Relaxed point defects in Y2O2Se (P-3m1)

Each is one defect in a periodic cell, named by the atoms that it adds and removes. Nearby atoms may have rearranged, and its site needn't be the most stable one. Unless it was free, the lattice is the bulk crystal's, which may come from another functional.

One interstitial O atom (O39Se19Y38, charge -2), relaxed in r2SCAN:
96
Lattice="9.5813 -3.3191 -6.8038 -1.9163 9.9572 -6.8038 11.4976 0 6.8038" pbc="T T T"
Y 9.465 5.601 -11.531
O 7.667 4.241 -11.119
O 7.665 6.637 -10.213
O 13.439 5.534 -9.358
O 7.665 2.186 -9.345
O 5.592 5.435 -9.301
O 9.741 5.441 -9.3
Y 7.668 4.558 -8.887
Y 5.866 7.673 -8.885
Y 9.57 1.114 -8.779
Y 11.556 4.391 -8.783
Se 7.675 -0.01 -6.803
Se 11.491 -0.003 -6.811
Se 5.758 3.32 -6.803
Se 9.571 3.326 -6.807
Se 13.433 3.3 -6.806
Se 3.847 6.637 -6.806
Se 7.668 6.638 -6.777
Se 11.493 6.646 -6.803
Se 15.338 6.628 -6.808
Y 5.691 -1.074 -4.829
Y 13.472 -1.071 -4.831
Y 3.837 2.225 -4.828
Y 7.677 2.202 -4.833
Y 11.483 2.202 -4.832
Y 15.345 2.236 -4.818
Y 5.747 5.531 -4.837
Y 9.588 5.524 -4.839
Y 13.428 5.53 -4.832
Y 1.913 5.551 -4.831
Y 3.817 8.843 -4.836
Y 7.662 8.85 -4.832
Y 9.58 -1.244 -4.726
Y 17.367 5.6 -4.728
O 7.505 -2.123 -4.312
O 11.657 -2.118 -4.312
O 5.74 1.128 -4.255
O 9.583 1.131 -4.267
O 13.421 1.131 -4.264
O 17.235 1.082 -4.257
O 3.831 4.425 -4.258
O 7.667 4.431 -4.259
O 11.501 4.424 -4.264
O 15.31 4.413 -4.267
O 1.937 7.731 -4.268
O 5.752 7.741 -4.257
O 9.579 7.739 -4.251
O 13.39 7.74 -4.254
O 3.835 2.212 -2.551
O 7.647 2.236 -2.552
O 11.511 2.235 -2.552
O 1.926 5.508 -2.554
O 5.74 5.531 -2.559
O 9.581 5.528 -2.56
O 13.393 5.535 -2.554
O 7.668 8.854 -2.558
O 11.495 8.852 -2.552
O 5.728 -1.095 -2.54
O 13.436 -1.097 -2.54
O 17.244 -1.108 -2.545
O 9.582 -0.925 -2.494
O 15.325 2.185 -2.544
Y 11.38 -2.283 -2.081
Y 15.318 -2.214 -1.976
Y 1.919 1.106 -1.972
Y 5.753 1.085 -1.977
Y 13.4 1.081 -1.99
Y 17.262 1.114 -1.976
Y 9.579 1.171 -1.983
Y 3.829 4.411 -1.981
Y 7.656 4.441 -1.989
Y 11.495 4.441 -1.988
Y 15.274 4.388 -1.977
Y 5.761 7.749 -1.981
Y 9.585 7.742 -1.976
Y 13.43 7.75 -1.973
Se 3.816 -0.001 -0.003
Se 7.666 -0.01 0.001
Se 11.496 -0.011 0.008
Se 15.314 0.015 -0.003
Se 5.775 3.33 -0.012
Se 9.582 3.317 -0.004
Se 13.389 3.307 0.009
Se 7.667 6.647 -0.012
Se 11.499 6.645 -0.007
Y 13.403 -1.114 1.976
Y 7.668 2.195 1.983
Y 11.507 2.195 1.985
Y 9.585 5.464 1.977
O 5.771 1.1 2.549
O 11.516 4.4 2.547
O 9.582 1.108 2.555
O 13.423 1.106 2.554
O 11.496 2.205 4.254
Y 9.575 1.111 4.834
Se 11.495 -0.004 6.772
